Relaxed structures from a DFT study of interstitial H in amorphous Ga2O3

They can include metastable forms and reference structures, such as a clean host or a free molecule. Learned potentials proposed many of the starting structures, and made any amorphous part.

A periodic cell (Ga72HO108, charge +1), relaxed in HSE06:
181
Lattice="12.7443 0 0 0 12.7443 0 0 0 12.7443" pbc="T T T"
O 3.447 11.148 0.236
Ga 7.849 12.134 0.379
O 4.018 3.702 0.462
O 0.887 12.38 0.53
O 8.919 10.581 0.642
O 9.852 7.809 0.658
Ga 1.695 10.703 0.656
Ga 11.768 12.318 0.739
O 10.805 3.934 0.776
O 5.196 6.233 0.806
Ga 8.108 7.25 0.779
O 6.209 11.335 0.763
Ga 5.713 4.377 0.886
O 1.553 5.304 0.889
O 0.939 2.615 1.072
Ga 5.951 9.546 1.145
Ga 8.768 3.637 1.156
Ga 2.022 1.101 1.251
O 7.973 5.47 1.313
O 12.685 7.553 1.29
O 6.912 3.026 1.407
O 8.295 0.631 1.647
O 11.158 1.07 1.619
Ga 11.958 2.775 1.616
O 11.529 10.701 1.629
Ga 2.546 3.912 1.657
Ga 4.493 11.83 1.675
O 7.047 8.295 1.866
Ga 10.996 7.318 1.979
O 3.117 7.647 2.017
H 7.441 5.451 2.14
Ga 1.489 6.733 2.105
O 5.283 0.578 2.344
O 1.514 9.896 2.306
Ga 9.71 10.385 2.348
O 2.906 2.355 2.499
O 4.685 10.133 2.458
Ga 6.883 1.547 2.553
Ga 4.561 6.456 2.639
O 2.762 12.592 2.571
O 9.314 3.087 2.782
O 5.749 4.982 2.882
O 3.038 5.245 3
Ga 3.15 9.239 2.96
Ga 9.607 1.099 3.052
O 10.459 6.113 3.144
O 10.681 8.838 3.077
Ga 12.553 10.097 3.132
O 12.101 3.683 3.248
Ga 4.134 1.484 3.471
O 8.117 10.084 3.538
Ga 10.386 4.372 3.6
O 10.001 11.888 3.569
O 0.126 11.787 3.791
O 0.904 6.578 3.881
O 5.313 7.713 3.874
Ga 7.006 8.577 3.866
O 7.911 1.099 4.043
O 5.695 2.304 4.13
Ga 1.771 12.627 4.24
O 8.284 7.275 4.315
O 10.817 1.604 4.396
Ga 5.649 4.092 4.487
Ga 0.01 2.76 4.7
Ga 2.212 5.406 4.731
Ga 9.962 8.032 4.65
O 3.018 9.032 4.716
Ga 11.675 0.068 4.761
O 12.655 9.275 4.834
Ga 8.974 11.097 4.921
O 3.172 1.234 5.018
O 1.691 3.629 5.017
O 0.559 1.07 5.094
O 9.417 4.471 5.191
Ga 0.082 7.341 5.38
O 2.646 11.539 5.411
Ga 6.902 0.886 5.528
O 9.938 9.662 5.548
Ga 8.191 5.838 5.562
O 3.327 6.622 5.641
Ga 4.508 8.152 5.605
O 4.254 4.161 5.75
O 6.637 4.96 5.746
O 6.386 9.311 5.736
O 11.036 7.003 5.78
O 5.454 12.394 5.841
O 11.915 3.58 6.126
Ga 2.01 9.884 6.085
O 7.94 12.036 6.081
Ga 3.01 2.83 6.157
Ga 11.648 10.114 6.334
O 10.961 11.937 6.256
Ga 3.728 0.009 6.439
O 1.014 5.79 6.434
Ga 10.146 3.498 6.621
Ga 6.495 10.986 6.585
O 1.046 8.215 6.778
O 8.497 7.068 6.917
O 5.599 7.176 6.86
O 7.001 2.033 6.95
Ga 5.102 5.368 7.037
O 3.476 9.194 7.146
O 0.57 10.766 7.06
O 4.024 1.696 7.323
Ga 0.445 4.261 7.254
Ga 2.413 6.906 7.261
Ga 7.085 8.231 7.338
O 9.809 1.868 7.353
O 1.994 3.324 7.693
Ga 10.255 6.889 7.666
O 11.195 8.871 7.692
O 9.701 4.872 7.82
Ga 10.711 0.108 7.866
O 8.126 9.907 7.863
O 2.864 11.961 7.993
O 3.575 5.714 8.138
Ga 5.492 2.308 8.208
O 5.669 10.804 8.234
O 12.431 0.711 8.318
Ga 8.185 1.508 8.334
Ga 0.977 12.026 8.34
O 5.738 4.159 8.417
Ga 0.069 8.13 8.439
O 11.931 6.482 8.521
Ga 3.871 10.423 8.46
O 12.337 3.823 8.826
Ga 9.79 9.657 8.837
O 9.254 0.139 9.048
O 11.049 11.106 9.048
O 6.395 0.934 9.093
O 1.902 7.384 9.07
O 6.658 8.317 9.227
O 9.572 7.749 9.282
Ga 8.905 4.457 9.411
Ga 2.54 3.178 9.454
Ga 7.069 10.138 9.504
Ga 12.468 2.129 9.608
O 8.084 2.829 9.678
O 0.42 9.32 9.764
O 7.59 5.627 9.91
Ga 3.156 6.188 9.894
O 4.192 2.668 10.037
Ga 11.894 5.335 9.983
O 1.482 1.795 10.09
Ga 7.974 7.391 10.114
O 3.513 9.654 10.105
Ga 5.95 4.803 10.151
O 0.987 11.844 10.23
O 8.777 10.111 10.424
Ga 5.643 0.063 10.466
O 2.233 4.699 10.514
O 3.894 12.239 10.514
O 10.206 4.912 10.605
O 4.889 6.211 10.626
Ga 1.996 8.707 10.562
Ga 12.109 10.744 10.553
O 10.979 1.884 10.697
Ga 9.924 0.293 10.786
O 6.151 11.058 10.845
Ga 2.274 0.301 10.922
O 12.512 3.994 11.33
O -0.001 6.615 11.282
Ga 7.425 2.267 11.451
O 2.752 7.25 11.526
Ga 4.432 10.531 11.472
O 8.289 0.404 11.618
O 11.215 9.311 11.585
Ga 10.698 3.484 11.73
O 6.162 3.824 11.702
O 11.183 12.034 11.721
O 5.862 1.268 11.87
Ga 4.382 2.436 11.888
Ga 1.046 5.17 11.899
O 7.923 7.987 11.855
Ga 9.399 9.332 12.027
O 8.871 3.079 12.195
Ga 4.483 7.202 12.172
O 1.17 9.427 12.188
Ga 12.489 8.174 12.26
O 2.982 1.224 12.395
O 5.042 8.942 12.405

A periodic cell (Ga72HO108, charge -1), relaxed in r2SCAN:
181
Lattice="12.7443 0 0 0 12.7443 0 0 0 12.7443" pbc="T T T"
Ga 7.792 12.13 0.145
O 3.409 11.131 0.213
O 4.3 3.769 0.489
O 8.869 10.618 0.526
O 10.787 3.883 0.646
O 0.908 12.314 0.552
Ga 1.677 10.631 0.659
O 6.181 11.324 0.741
O 0.749 2.413 0.835
O 9.876 7.846 0.791
Ga 11.794 12.273 0.803
O 1.643 5.16 0.876
O 7.775 5.341 0.854
O 5.149 6.319 0.903
Ga 8.162 7.114 0.869
Ga 8.703 3.697 1.013
Ga 5.973 4.575 1.09
Ga 1.991 1.135 1.19
O 0.008 7.323 1.196
Ga 6.002 9.534 1.17
O 6.884 2.985 1.374
O 8.231 0.567 1.482
Ga 11.876 2.702 1.536
Ga 4.491 11.816 1.625
O 11.088 0.99 1.659
Ga 2.903 4.05 1.666
O 11.506 10.591 1.652
O 7.069 8.266 1.902
Ga 11.09 7.188 2.002
O 3.105 7.686 2.025
Ga 1.548 6.648 2.11
O 5.183 0.635 2.236
Ga 9.679 10.497 2.189
O 1.5 9.886 2.339
Ga 6.834 1.464 2.375
O 4.657 10.133 2.438
O 2.8 2.445 2.45
O 9.239 3.034 2.63
O 2.746 12.672 2.583
Ga 4.579 6.544 2.719
O 10.114 5.934 2.777
Ga 9.487 1.099 2.938
H 9.393 9.154 2.873
O 5.647 4.978 2.971
O 3.023 5.36 3.04
Ga 3.141 9.251 3.008
O 12.042 3.694 3.144
Ga 12.544 10.027 3.176
Ga 4.021 1.481 3.412
O 11.502 8.329 3.417
Ga 10.274 4.294 3.47
O 9.842 11.916 3.466
O 0.026 11.832 3.637
O 7.482 10.363 3.743
O 7.772 1.035 3.918
O 0.916 6.611 3.917
Ga 6.926 8.645 3.874
O 5.282 7.751 3.982
O 5.569 2.254 4.203
Ga 1.669 12.641 4.179
O 10.612 1.64 4.347
O 8.306 7.423 4.314
Ga 5.651 4.051 4.541
Ga 11.573 0.148 4.574
Ga 0.069 2.877 4.585
Ga 9.987 8.193 4.595
Ga 2.189 5.473 4.818
O 2.997 9.072 4.766
Ga 8.747 11.167 4.803
O 0.456 1.143 4.912
O 3.081 1.248 4.993
O 1.731 3.66 4.952
O 0.105 9.564 5.033
O 9.384 4.56 5.092
Ga 12.737 7.568 5.231
Ga 6.736 0.916 5.418
O 9.972 9.858 5.378
O 2.466 11.587 5.433
Ga 8.157 5.94 5.485
O 6.637 5.008 5.738
O 3.317 6.67 5.74
O 4.226 4.198 5.768
O 10.994 7.117 5.792
Ga 4.461 8.246 5.754
O 5.352 12.355 5.803
O 11.933 3.601 6.043
O 6.235 9.305 5.963
Ga 3.019 2.824 6.128
Ga 1.885 9.911 6.108
O 7.876 12.133 6.101
O 11.043 12.103 6.198
Ga 3.641 0.012 6.41
Ga 11.617 10.313 6.377
Ga 10.158 3.649 6.5
O 1.038 5.713 6.478
Ga 6.458 11.038 6.632
O 1.002 8.159 6.79
O 6.929 2.033 6.876
O 8.434 7.108 6.912
O 5.516 7.159 7.004
Ga 5.054 5.369 7.071
O 9.781 2.036 7.202
Ga 0.459 4.187 7.237
O 3.406 9.318 7.19
O 4.052 1.696 7.27
Ga 2.334 6.813 7.337
O 0.525 10.772 7.279
Ga 7.017 8.232 7.411
Ga 10.76 0.485 7.63
Ga 10.197 6.931 7.644
O 1.97 3.198 7.667
O 11.127 9.047 7.694
O 9.733 4.96 7.759
O 8.114 9.945 7.908
O 2.835 12.064 8.023
Ga 8.174 1.488 8.171
Ga 5.473 2.304 8.23
O 3.504 5.568 8.209
O 12.456 0.813 8.316
O 5.649 10.919 8.316
O 5.76 4.155 8.384
Ga 12.735 8.215 8.385
Ga 0.957 12.114 8.441
O 11.873 6.572 8.529
Ga 3.834 10.532 8.507
O 9.301 0.124 8.738
O 12.324 3.844 8.793
Ga 9.774 9.716 8.913
O 6.447 0.966 9.112
O 1.907 7.323 9.116
Ga 8.93 4.46 9.332
O 9.553 7.776 9.275
O 6.633 8.327 9.301
Ga 2.608 3.102 9.415
O 10.973 11.167 9.406
O 8.186 2.805 9.517
Ga 7.066 10.147 9.534
Ga 12.513 2.188 9.742
O 7.621 5.638 9.848
O 0.425 9.274 9.785
Ga 11.879 5.327 9.925
O 4.24 2.531 9.989
Ga 3.131 6.104 9.972
O 1.541 1.732 10.066
Ga 5.999 4.791 10.114
O 3.528 9.64 10.115
Ga 7.981 7.398 10.163
O 1.031 11.831 10.314
Ga 5.649 0.019 10.415
Ga 2.025 8.668 10.538
O 8.754 10.088 10.489
O 3.912 12.187 10.494
Ga 10.045 12.659 10.511
O 10.946 1.685 10.589
O 2.26 4.562 10.572
O 10.229 4.806 10.567
O 4.894 6.142 10.681
Ga 12.203 10.65 10.73
O 6.181 11.043 10.898
Ga 2.339 0.302 10.983
Ga 7.512 2.109 11.223
O 12.499 3.692 11.239
O 8.373 0.243 11.338
O 0.012 6.362 11.3
O 6.226 3.611 11.47
Ga 4.454 10.498 11.496
Ga 10.634 3.273 11.638
O 2.767 7.243 11.553
O 11.224 9.132 11.593
O 11.236 11.913 11.836
O 5.971 1.122 11.884
Ga 4.619 2.477 11.893
Ga 0.988 4.836 11.946
O 7.981 7.926 11.918
O 8.87 2.878 12.139
Ga 9.415 9.244 12.08
Ga 4.496 7.199 12.202
Ga 12.516 7.988 12.216
O 1.116 9.379 12.172
O 3.096 1.268 12.413
O 5.078 8.933 12.415

A periodic cell (Ga72HO108, charge -1), relaxed in HSE06:
181
Lattice="12.7443 0 0 0 12.7443 0 0 0 12.7443" pbc="T T T"
Ga 7.807 12.129 0.145
O 3.42 11.131 0.217
O 4.309 3.778 0.478
O 8.888 10.622 0.515
O 10.771 3.841 0.647
O 0.917 12.306 0.556
Ga 1.687 10.629 0.661
O 6.2 11.31 0.739
O 9.868 7.853 0.799
Ga 11.808 12.274 0.799
O 0.739 2.394 0.862
O 1.647 5.157 0.871
O 7.766 5.33 0.858
O 5.133 6.321 0.912
Ga 8.173 7.096 0.857
Ga 8.685 3.672 1.002
Ga 5.967 4.581 1.115
Ga 1.996 1.137 1.192
O 0.001 7.314 1.201
Ga 5.999 9.523 1.16
O 6.868 2.986 1.383
O 8.218 0.573 1.479
Ga 11.863 2.678 1.544
Ga 4.516 11.805 1.615
O 11.085 0.969 1.67
Ga 2.916 4.057 1.657
O 11.525 10.597 1.654
O 7.071 8.252 1.879
Ga 11.082 7.194 2.005
O 3.088 7.684 2.05
Ga 1.54 6.64 2.115
Ga 9.708 10.496 2.17
O 5.173 0.619 2.252
O 1.506 9.895 2.344
Ga 6.818 1.459 2.369
O 2.822 2.453 2.435
O 4.654 10.121 2.418
O 9.223 3.026 2.624
O 2.73 12.69 2.597
O 10.119 5.916 2.744
Ga 4.562 6.544 2.723
Ga 9.464 1.088 2.941
H 9.361 9.175 2.875
O 5.623 4.977 2.979
O 3.008 5.363 3.037
Ga 3.141 9.254 3.014
O 12.023 3.675 3.149
Ga 12.549 10.018 3.183
Ga 4.006 1.474 3.419
O 11.482 8.344 3.408
Ga 10.261 4.286 3.452
O 9.811 11.904 3.452
O 0.012 11.809 3.67
Ga 6.941 8.6 3.83
O 7.442 10.326 3.77
O 7.745 1.03 3.91
O 0.907 6.615 3.925
O 5.29 7.743 3.976
O 5.552 2.254 4.207
Ga 1.653 12.637 4.175
O 10.572 1.62 4.349
O 8.326 7.413 4.314
Ga 5.653 4.045 4.544
Ga 11.563 0.157 4.565
Ga 0.095 2.904 4.582
Ga 9.996 8.2 4.611
O 0.444 1.161 4.848
Ga 2.189 5.49 4.822
O 3.026 9.105 4.773
Ga 8.726 11.14 4.782
O 3.073 1.264 5.007
O 1.744 3.68 4.965
O 0.11 9.543 5.038
O 9.412 4.569 5.089
Ga 0.006 7.56 5.261
Ga 6.728 0.9 5.417
O 9.978 9.867 5.376
O 2.447 11.605 5.442
Ga 8.168 5.931 5.487
O 6.661 4.985 5.729
O 3.3 6.694 5.735
O 4.236 4.212 5.772
O 11.003 7.128 5.801
Ga 4.473 8.251 5.755
O 5.337 12.356 5.806
O 6.208 9.3 6
Ga 3.037 2.837 6.137
O 11.955 3.588 6.054
Ga 1.893 9.918 6.115
O 7.857 12.107 6.077
O 11.069 12.111 6.199
Ga 3.632 0.023 6.41
Ga 11.626 10.318 6.374
Ga 10.179 3.657 6.493
O 1.038 5.725 6.486
Ga 6.437 11.034 6.625
O 1.003 8.165 6.807
O 6.923 1.994 6.889
O 8.439 7.109 6.903
O 5.529 7.139 6.981
Ga 5.063 5.362 7.077
O 9.791 2.048 7.192
Ga 0.476 4.193 7.241
O 3.402 9.322 7.198
O 4.059 1.701 7.275
Ga 2.339 6.827 7.342
O 0.53 10.77 7.283
Ga 7.016 8.227 7.404
Ga 10.767 0.5 7.617
Ga 10.201 6.931 7.645
O 1.988 3.215 7.673
O 11.129 9.065 7.697
O 9.747 4.965 7.753
O 8.11 9.943 7.914
O 2.833 12.067 8.021
Ga 8.191 1.504 8.168
Ga 5.475 2.297 8.246
O 3.515 5.594 8.206
O 12.457 0.813 8.321
O 5.645 10.937 8.32
O 5.753 4.148 8.387
Ga 12.728 8.23 8.392
Ga 0.958 12.115 8.442
O 11.871 6.587 8.543
Ga 3.834 10.539 8.507
O 9.319 0.147 8.732
O 12.347 3.857 8.8
Ga 9.761 9.716 8.908
O 1.915 7.33 9.121
O 6.464 1.002 9.167
Ga 8.941 4.472 9.325
O 9.552 7.777 9.262
O 6.633 8.321 9.289
Ga 2.603 3.105 9.426
O 10.949 11.162 9.424
O 8.208 2.819 9.501
Ga 7.056 10.141 9.527
Ga 12.512 2.198 9.742
O 7.626 5.643 9.835
O 0.419 9.27 9.803
Ga 11.885 5.334 9.931
O 4.228 2.525 9.993
Ga 3.138 6.11 9.97
O 1.533 1.74 10.068
Ga 6.01 4.793 10.109
O 3.517 9.655 10.115
Ga 7.985 7.404 10.151
O 1.027 11.837 10.31
Ga 5.643 0.018 10.427
Ga 2.028 8.667 10.538
O 8.736 10.055 10.486
O 3.907 12.193 10.499
Ga 10.054 12.67 10.51
O 10.953 1.694 10.591
O 2.26 4.573 10.567
O 10.237 4.806 10.56
O 4.899 6.132 10.684
Ga 12.193 10.653 10.728
O 6.168 11.038 10.888
Ga 2.337 0.31 10.978
Ga 7.506 2.1 11.192
O 12.497 3.708 11.243
O 8.381 0.237 11.337
O 0.015 6.372 11.304
O 6.227 3.589 11.435
O 2.784 7.246 11.543
Ga 4.45 10.495 11.492
Ga 10.627 3.276 11.634
O 11.23 9.138 11.612
O 11.25 11.927 11.833
O 5.97 1.118 11.893
Ga 4.627 2.476 11.89
Ga 0.991 4.849 11.94
O 8 7.901 11.908
O 8.854 2.88 12.119
Ga 9.415 9.237 12.076
Ga 4.504 7.191 12.197
Ga 12.526 7.995 12.225
O 1.135 9.365 12.184
O 3.088 1.274 12.408
O 5.08 8.928 12.407

A periodic cell (Ga72HO108, charge -1), relaxed in r2SCAN:
181
Lattice="12.7443 0 0 0 12.7443 0 0 0 12.7443" pbc="T T T"
O 3.299 11.127 0.178
O 10.617 8.546 0.297
Ga 7.692 12.185 0.358
O 0.778 12.361 0.501
O 4.294 3.723 0.6
Ga 1.543 10.686 0.617
O 8.817 10.677 0.598
O 0.505 2.35 0.713
O 10.753 4.069 0.72
O 7.707 5.338 0.705
O 6.052 11.366 0.747
Ga 11.668 12.397 0.754
O 5.058 6.298 0.88
Ga 8.261 7.106 0.936
O 1.603 5.226 0.972
Ga 1.819 1.179 1.133
Ga 8.689 3.758 1.056
Ga 5.985 4.596 1.096
Ga 5.903 9.565 1.155
O 6.906 2.994 1.385
O 12.523 7.413 1.351
Ga 11.752 2.769 1.578
Ga 4.331 11.851 1.634
O 8.052 0.575 1.74
O 10.925 1.06 1.717
Ga 2.884 4.097 1.708
O 11.424 10.817 1.668
Ga 10.562 7.335 1.772
O 6.977 8.321 1.884
O 2.966 7.603 2.046
Ga 1.298 6.747 2.109
O 5.053 0.631 2.322
O 1.38 9.864 2.262
Ga 9.606 10.453 2.305
O 2.539 2.47 2.43
O 4.538 10.15 2.421
O 2.606 12.66 2.503
Ga 6.638 1.618 2.565
O 9.319 3.183 2.694
Ga 4.595 6.551 2.682
Ga 3.031 9.211 2.942
Ga 9.362 1.165 3.018
O 5.944 5.188 2.986
O 10.554 8.878 2.995
O 3.309 5.208 3.137
Ga 12.369 9.898 3.075
O 12.044 3.687 3.191
Ga 3.85 1.583 3.387
O 10.526 6.268 3.356
H 8.184 6.767 3.512
O 8.035 10.223 3.51
Ga 10.357 4.477 3.553
O 9.914 11.97 3.59
Ga 6.873 8.749 3.828
O 5.404 2.505 3.91
O 0.96 6.445 3.928
O 5.204 7.807 3.879
O 12.737 11.488 3.983
O 7.713 1.329 4.085
Ga 1.614 12.458 4.099
O 8.197 7.406 4.239
O 0.384 1.082 4.41
O 10.486 1.568 4.527
Ga 0.317 2.88 4.478
Ga 5.697 4.202 4.503
Ga 11.5 0.008 4.567
Ga 10.024 7.89 4.598
O 2.892 9.011 4.705
Ga 2.369 5.459 4.76
O 12.519 9.04 4.785
O 3.068 1.302 5.045
O 1.868 3.682 4.983
Ga 8.97 11.052 4.957
O 9.512 4.237 5.205
O 2.62 11.56 5.321
Ga 0.083 7.228 5.405
O 6.153 9.412 5.545
O 9.906 9.564 5.5
Ga 6.888 0.807 5.605
Ga 4.495 8.277 5.638
O 3.36 6.689 5.74
O 4.297 4.262 5.8
O 6.713 4.89 5.893
O 11.037 6.931 5.877
O 5.431 12.374 5.85
Ga 10.319 2.745 5.959
O 12.092 3.3 6.012
Ga 2.001 9.902 6.082
O 7.93 12.029 6.084
Ga 3.121 2.867 6.204
Ga 11.617 10.072 6.237
O 10.901 11.899 6.18
Ga 8.417 5.308 6.278
Ga 3.691 0.027 6.365
O 1.007 5.728 6.482
Ga 6.48 10.909 6.632
O 8.527 7.113 6.785
O 1.068 8.181 6.777
O 5.599 7.223 6.918
O 0.532 10.783 6.926
O 7.02 2.013 6.986
Ga 5.129 5.407 7.103
O 3.482 9.298 7.14
Ga 0.414 4.167 7.225
O 4.105 1.695 7.309
Ga 2.384 6.847 7.324
O 9.876 1.736 7.365
Ga 7.116 8.129 7.448
O 2.026 3.327 7.7
Ga 10.251 6.969 7.682
O 11.209 8.913 7.718
O 7.813 9.867 7.675
O 9.526 4.985 7.76
Ga 10.732 0.007 7.856
O 2.794 12.011 7.934
O 12.473 0.743 8.185
O 3.586 5.696 8.222
Ga 8.228 1.479 8.335
Ga 5.496 2.317 8.305
O 5.588 10.938 8.296
Ga 0.919 11.988 8.301
Ga 0.108 8.167 8.425
O 5.768 4.175 8.457
Ga 3.812 10.519 8.5
O 11.913 6.546 8.575
O 12.291 3.821 8.789
O 9.227 0.059 9.033
O 11.234 11.245 9.008
O 1.862 7.326 9.12
O 6.447 0.99 9.199
Ga 10.168 9.592 9.191
O 9.496 7.763 9.253
Ga 8.897 4.478 9.387
O 6.667 8.289 9.357
Ga 7.043 10.141 9.445
Ga 12.453 2.099 9.535
Ga 2.543 3.217 9.489
O 0.667 9.541 9.493
O 8.194 2.812 9.644
O 7.591 5.657 9.947
O 4.171 2.593 10.043
Ga 11.908 5.349 9.986
Ga 3.134 6.189 9.977
O 1.459 1.854 10.086
O 3.498 9.651 10.114
Ga 5.966 4.833 10.187
O 1.035 11.971 10.225
Ga 8 7.407 10.274
O 8.76 10.212 10.313
Ga 5.668 0.025 10.493
O 3.902 12.241 10.482
O 2.246 4.694 10.625
O 10.204 4.904 10.57
Ga 1.948 8.727 10.563
Ga 12.303 10.82 10.57
O 10.992 1.834 10.65
O 4.863 6.197 10.716
Ga 9.921 0.237 10.757
O 11.166 9.322 10.838
Ga 2.34 0.41 10.902
O 6.166 11.021 10.873
O 12.49 4.009 11.294
O 12.73 6.623 11.319
Ga 7.456 2.201 11.393
O 6.168 3.652 11.545
Ga 4.413 10.534 11.478
O 8.278 0.355 11.586
O 2.706 7.323 11.574
Ga 10.684 3.455 11.694
O 11.145 11.974 11.74
Ga 4.542 2.493 11.94
O 5.891 1.164 11.952
Ga 0.986 5.139 11.994
O 8.154 8.017 11.991
Ga 9.436 9.493 11.961
O 0.855 9.525 12.071
O 8.938 2.889 12.21
Ga 4.433 7.241 12.226
Ga 12.22 8.162 12.27
O 3.006 1.31 12.413
O 5.024 8.964 12.397

A periodic cell (Ga72HO108, charge -1), relaxed in HSE06:
181
Lattice="12.7443 0 0 0 12.7443 0 0 0 12.7443" pbc="T T T"
O 3.305 11.129 0.179
O 10.623 8.538 0.3
Ga 7.702 12.181 0.37
O 0.783 12.351 0.509
O 4.299 3.729 0.589
Ga 1.55 10.682 0.616
O 8.833 10.679 0.593
O 0.496 2.327 0.744
O 10.747 4.046 0.732
O 7.702 5.333 0.73
O 6.06 11.359 0.742
Ga 11.677 12.397 0.759
O 5.047 6.297 0.877
Ga 8.261 7.103 0.94
O 1.611 5.225 0.958
Ga 1.825 1.175 1.135
Ga 8.681 3.748 1.06
Ga 5.982 4.596 1.112
Ga 5.888 9.56 1.139
O 12.518 7.386 1.349
O 6.901 2.991 1.395
Ga 11.744 2.755 1.596
Ga 4.34 11.847 1.632
O 10.919 1.05 1.721
Ga 2.89 4.097 1.696
O 11.426 10.822 1.676
O 8.051 0.571 1.751
Ga 10.564 7.332 1.78
O 6.969 8.329 1.87
Ga 1.294 6.732 2.11
O 2.949 7.603 2.051
O 5.058 0.617 2.337
O 1.378 9.865 2.261
Ga 9.616 10.445 2.301
O 2.564 2.47 2.414
O 4.528 10.144 2.402
O 2.608 12.668 2.509
Ga 6.639 1.613 2.572
O 9.314 3.18 2.699
Ga 4.575 6.548 2.673
Ga 3.025 9.209 2.938
Ga 9.36 1.158 3.025
O 5.912 5.181 2.987
O 10.571 8.878 2.999
O 3.28 5.217 3.125
Ga 12.374 9.912 3.084
O 12.031 3.674 3.208
Ga 3.856 1.582 3.385
O 10.508 6.262 3.361
H 8.203 6.79 3.516
O 8.049 10.211 3.494
Ga 10.35 4.473 3.556
O 9.917 11.964 3.598
Ga 6.863 8.752 3.809
O 5.406 2.508 3.901
O 0.949 6.451 3.931
O 5.195 7.802 3.856
O -0.001 11.502 3.979
O 7.709 1.315 4.091
Ga 1.615 12.47 4.1
O 8.2 7.431 4.235
O 0.384 1.086 4.422
O 10.487 1.559 4.53
Ga 0.314 2.88 4.492
Ga 5.699 4.196 4.504
Ga 11.5 0.004 4.575
Ga 10.026 7.902 4.599
O 2.899 9.039 4.701
Ga 2.356 5.466 4.756
O 12.521 9.057 4.793
Ga 8.962 11.036 4.943
O 3.078 1.317 5.045
O 1.862 3.691 4.99
O 9.527 4.227 5.217
O 2.607 11.582 5.333
Ga 0.084 7.242 5.406
O 6.109 9.439 5.487
O 9.913 9.572 5.502
Ga 6.9 0.786 5.614
Ga 4.494 8.283 5.613
O 3.347 6.703 5.723
O 4.299 4.272 5.793
O 6.722 4.872 5.892
O 11.041 6.946 5.874
O 5.429 12.379 5.861
Ga 10.331 2.733 5.961
O 12.1 3.29 6.03
Ga 2.006 9.915 6.083
O 7.919 11.996 6.072
Ga 3.127 2.878 6.204
O 10.923 11.902 6.192
Ga 8.423 5.287 6.284
Ga 11.621 10.075 6.25
Ga 3.694 0.04 6.364
O 1.008 5.734 6.485
Ga 6.458 10.887 6.615
O 8.528 7.089 6.787
O 1.065 8.185 6.775
O 5.608 7.222 6.886
O 0.541 10.777 6.946
O 7.027 1.987 6.996
Ga 5.132 5.408 7.095
O 3.476 9.298 7.136
Ga 0.426 4.172 7.228
O 4.11 1.707 7.305
Ga 2.387 6.861 7.311
O 9.875 1.723 7.359
Ga 7.12 8.092 7.464
O 2.038 3.338 7.703
Ga 10.255 6.964 7.678
O 11.209 8.912 7.723
O 7.769 9.835 7.65
O 9.525 4.98 7.769
Ga 10.737 0.004 7.865
O 2.801 12.016 7.933
O 12.471 0.74 8.204
O 3.6 5.727 8.205
Ga 8.237 1.481 8.346
Ga 5.505 2.314 8.302
O 5.58 10.924 8.287
Ga 0.93 12 8.299
Ga 0.109 8.165 8.422
O 5.76 4.175 8.453
Ga 3.807 10.515 8.493
O 11.911 6.548 8.577
O 12.313 3.827 8.797
O 11.223 11.235 9.003
O 9.248 0.08 9.056
O 1.87 7.335 9.107
O 6.448 1 9.214
O 9.499 7.756 9.245
Ga 10.173 9.582 9.203
Ga 8.902 4.479 9.395
O 6.673 8.265 9.358
Ga 7.027 10.122 9.433
Ga 12.453 2.107 9.54
Ga 2.54 3.217 9.492
O 0.64 9.52 9.52
O 8.198 2.816 9.644
O 4.164 2.599 10.047
Ga 11.911 5.356 9.989
O 7.596 5.654 9.951
Ga 3.139 6.195 9.959
O 1.457 1.854 10.084
O 3.475 9.666 10.111
Ga 5.971 4.83 10.182
O 1.037 11.966 10.218
Ga 8.013 7.402 10.276
O 8.741 10.179 10.299
Ga 5.664 0.026 10.496
O 3.899 12.249 10.489
O 2.243 4.708 10.603
O 10.211 4.905 10.569
Ga 1.94 8.722 10.565
Ga 12.289 10.834 10.557
O 11 1.857 10.662
O 4.862 6.188 10.708
Ga 9.926 0.271 10.78
Ga 2.338 0.413 10.899
O 11.148 9.348 10.859
O 6.148 11.016 10.853
O 12.491 4.036 11.306
O 12.737 6.641 11.311
Ga 7.454 2.205 11.393
O 6.169 3.646 11.53
Ga 4.403 10.536 11.468
O 8.284 0.363 11.605
O 2.717 7.318 11.556
Ga 10.689 3.471 11.704
O 11.159 12.003 11.737
O 5.889 1.168 11.947
Ga 4.544 2.495 11.934
Ga 0.999 5.165 11.98
O 8.168 8.004 11.989
Ga 9.437 9.485 11.962
O 0.868 9.506 12.087
O 8.932 2.903 12.205
Ga 4.438 7.233 12.213
Ga 12.228 8.164 12.286
O 2.997 1.315 12.407
O 5.013 8.96 12.384
